Relaxed crystal structures

Ba2La12PdTe13 (R-3), relaxed in r2SCAN+rVV10:
{"group": "R-3", "cell": {"a": 12.195, "c": 22.499}, "sites": [["Pd", "3a", 0, 0, 0], ["Te", "3b", 0, 0, 0.5], ["Ba", "6c", 0, 0, 0.2491], ["La", "18f", 0.2191, 0.0447, 0.0799], ["La", "18f", 0.1489, 0.4329, 0.251], ["Te", "18f", 0.1368, 0.4193, 0.0007], ["Te", "18f", 0.1287, 0.4173, 0.4992]]}

Ca2La12PtTe13 (R-3), relaxed in r2SCAN+rVV10:
{"group": "R-3", "cell": {"a": 12.033, "c": 22.257}, "sites": [["Pt", "3a", 0, 0, 0], ["Te", "3b", 0, 0, 0.5], ["Ca", "6c", 0, 0, 0.2489], ["La", "18f", 0.2186, 0.0415, 0.077], ["La", "18f", 0.1433, 0.4305, 0.249], ["Te", "18f", 0.1467, 0.4338, -0.0022], ["Te", "18f", 0.138, 0.4309, 0.4957]]}

La6GeTe7 (R3), relaxed in r2SCAN+rVV10:
{"group": "R3", "cell": {"a": 13.609, "c": 8.302}, "sites": [["Ge", "3a", 0, 0, 0.15], ["Te", "3a", 0, 0, 0.6468], ["Te", "9b", 0.8853, 0.2648, 0.6134], ["Te", "9b", 0.3844, 0.2682, 0.1069], ["La", "9b", 0.8397, 0.0403, 0.3981], ["La", "9b", 0.8401, 0.8026, 0.9258]]}

Y6SiTe7 (P-1), relaxed in r2SCAN+rVV10:
{"group": "P-1", "cell": {"a": 7.489, "b": 7.482, "c": 8.598, "alpha": 89.65, "beta": 107.24, "gamma": 99.78}, "sites": [["Si", "1a", 0, 0, 0], ["Te", "1b", 0, 0, 0.5], ["Te", "2i", 0.5007, 0.7434, 0.1291], ["Te", "2i", 0.0016, 0.5013, 0.253], ["Te", "2i", 0.5119, 0.2466, 0.373], ["Y", "2i", 0.237, 0.3575, 0.0637], ["Y", "2i", 0.7645, 0.1236, 0.1833], ["Y", "2i", 0.241, 0.8817, 0.3056]]}

Sc7PtSb3Te3 (R3), relaxed in r2SCAN:
{"group": "R3", "cell": {"a": 10.945, "c": 10.126}, "sites": [["Pt", "3a", 0, 0, 0], ["Sc", "3a", 0, 0, 0.4951], ["Sc", "9b", 0.1698, 0.2135, 0.1604], ["Sc", "9b", 0.8187, 0.7799, 0.8503], ["Sb", "9b", 0.1367, 0.4255, 0.0106], ["Te", "9b", 0.8637, 0.572, -0.0003]]}

Y6ZrTe7 (R-3), relaxed in r2SCAN+rVV10:
{"group": "R-3", "cell": {"a": 11.377, "c": 10.632}, "sites": [["Zr", "3a", 0, 0, 0], ["Te", "3b", 0, 0, 0.5], ["Te", "18f", 0.1844, 0.2307, 0.1679], ["Y", "18f", 0.139, 0.4216, 0.0024]]}

La3AsTe3 (P213), relaxed in r2SCAN:
{"group": "P2_13", "cell": {"a": 9.575}, "sites": [["As", "4a", 0.0761, 0.0761, 0.0761], ["Te", "4a", 0.5686, 0.5686, 0.5686], ["Te", "4a", 0.3289, 0.3289, 0.3289], ["Te", "4a", 0.8256, 0.8256, 0.8256], ["La", "12b", 0.3652, -0.0006, 0.2633]]}

La2ThSiTe3 (P212121), relaxed in r2SCAN+rVV10:
{"group": "P2_12_12_1", "cell": {"a": 9.483, "b": 9.455, "c": 9.395}, "sites": [["Si", "4a", 0.0908, 0.0767, 0.0767], ["Te", "4a", 0.5701, 0.5703, 0.5681], ["Te", "4a", 0.3352, 0.33, 0.3307], ["Te", "4a", 0.83, 0.8248, 0.8248], ["Th", "4a", 0.36, 0.0002, 0.264], ["La", "4a", 0.2652, 0.3676, 0], ["La", "4a", 0.0009, 0.2622, 0.3631]]}

La6SiTe7 (R3), relaxed in r2SCAN+rVV10:
{"group": "R3", "cell": {"a": 13.604, "c": 8.296}, "sites": [["Si", "3a", 0, 0, 0.15], ["Te", "3a", 0, 0, 0.6467], ["Te", "9b", 0.8852, 0.2648, 0.6131], ["Te", "9b", 0.3845, 0.2683, 0.1065], ["La", "9b", 0.84, 0.0403, 0.3973], ["La", "9b", 0.8405, 0.8031, 0.9261]]}

La6GeTe7 (P21), relaxed in r2SCAN+rVV10:
{"group": "P2_1", "cell": {"a": 9.606, "b": 9.618, "c": 19.208, "beta": 89.96}, "sites": [["Ge", "2a", 0.9223, 0.575, 0.0852], ["Ge", "2a", 0.3299, 0.6654, 0.4616], ["Te", "2a", 0.0762, 0.0712, 0.4126], ["Te", "2a", 0.577, 0.4153, 0.3345], ["Te", "2a", 0.4209, 0.9185, 0.1606], ["Te", "2a", 0.5687, 0.5711, 0.1628], ["Te", "2a", 0.4232, 0.0699, 0.3363], ["Te", "2a", 0.0708, 0.925, 0.0861], ["Te", "2a", 0.9219, 0.4228, 0.4095], ["Te", "2a", 0.3296, 0.3234, 0.0394], ["Te", "2a", 0.6752, 0.8117, 0.4627], ["Te", "2a", 0.8245, 0.1648, 0.2147], ["Te", "2a", 0.1742, 0.6714, 0.2879], ["Te", "2a", 0.8238, 0.8175, 0.2895], ["Te", "2a", 0.1767, 0.3209, 0.2143], ["Te", "2a", 0.6741, 0.1672, 0.0387], ["La", "2a", -0.0012, 0.2569, 0.0596], ["La", "2a", 0.0194, 0.7418, 0.4396], ["La", "2a", 0.4943, 0.7405, 0.3203], ["La", "2a", 0.5013, 0.2425, 0.1875], ["La", "2a", 0.6412, 0.4984, 0.004], ["La", "2a", 0.3828, 0.9825, 0.5], ["La", "2a", 0.1223, -0.0035, 0.2497], ["La", "2a", 0.8752, 0.4968, 0.2393], ["La", "2a", 0.2513, 0.3836, 0.3801], ["La", "2a", 0.7454, 0.118, 0.3858], ["La", "2a", 0.7535, 0.856, 0.1246], ["La", "2a", 0.229, 0.6209, 0.1221]]}

La6SnTe7 (P21), relaxed in r2SCAN+rVV10:
{"group": "P2_1", "cell": {"a": 9.666, "b": 9.67, "c": 19.33, "beta": 89.99}, "sites": [["Sn", "2a", 0.9225, 0.575, 0.0848], ["Sn", "2a", 0.3308, 0.6645, 0.4609], ["Te", "2a", 0.0771, 0.0697, 0.4119], ["Te", "2a", 0.5795, 0.4154, 0.3344], ["Te", "2a", 0.424, 0.9187, 0.1621], ["Te", "2a", 0.576, 0.5705, 0.1623], ["Te", "2a", 0.4253, 0.0692, 0.3359], ["Te", "2a", 0.0747, 0.9197, 0.0868], ["Te", "2a", 0.926, 0.4203, 0.4108], ["Te", "2a", 0.3305, 0.3225, 0.0396], ["Te", "2a", 0.6743, 0.8169, 0.4621], ["Te", "2a", 0.8274, 0.1658, 0.2134], ["Te", "2a", 0.177, 0.6701, 0.2886], ["Te", "2a", 0.8271, 0.8186, 0.2883], ["Te", "2a", 0.1789, 0.319, 0.2138], ["Te", "2a", 0.6746, 0.1677, 0.0385], ["La", "2a", 0.0009, 0.2503, 0.0607], ["La", "2a", 0.0085, 0.7431, 0.4383], ["La", "2a", 0.5004, 0.7418, 0.3166], ["La", "2a", 0.5034, 0.2447, 0.1875], ["La", "2a", 0.633, 0.4959, 0.0012], ["La", "2a", 0.3794, 0.9881, 0.5003], ["La", "2a", 0.1262, -0.0058, 0.2492], ["La", "2a", 0.8778, 0.4942, 0.2449], ["La", "2a", 0.2526, 0.3749, 0.3778], ["La", "2a", 0.7498, 0.1177, 0.3802], ["La", "2a", 0.7525, 0.8627, 0.1244], ["La", "2a", 0.2421, 0.6204, 0.1243]]}

La6SnTe7 (R3), relaxed in r2SCAN+rVV10:
{"group": "R3", "cell": {"a": 13.65, "c": 8.398}, "sites": [["Sn", "3a", 0, 0, 0.15], ["Te", "3a", 0, 0, 0.6446], ["Te", "9b", 0.8841, 0.267, 0.6087], ["Te", "9b", 0.3838, 0.2679, 0.1066], ["La", "9b", 0.8368, 0.0421, 0.4037], ["La", "9b", 0.8361, 0.7966, 0.9148]]}

La6SnTe7 (P-1), relaxed in r2SCAN+rVV10:
{"group": "P-1", "cell": {"a": 7.975, "b": 7.976, "c": 9.194, "alpha": 90, "beta": 107.06, "gamma": 99.87}, "sites": [["Sn", "1a", 0, 0, 0], ["Te", "1b", 0, 0, 0.5], ["Te", "2i", 0.4974, 0.7509, 0.1215], ["Te", "2i", -0.0018, 0.5015, 0.2423], ["Te", "2i", 0.5042, 0.239, 0.3718], ["La", "2i", 0.25, 0.3706, 0.0686], ["La", "2i", 0.7618, 0.1283, 0.1936], ["La", "2i", 0.2445, 0.8717, 0.3148]]}
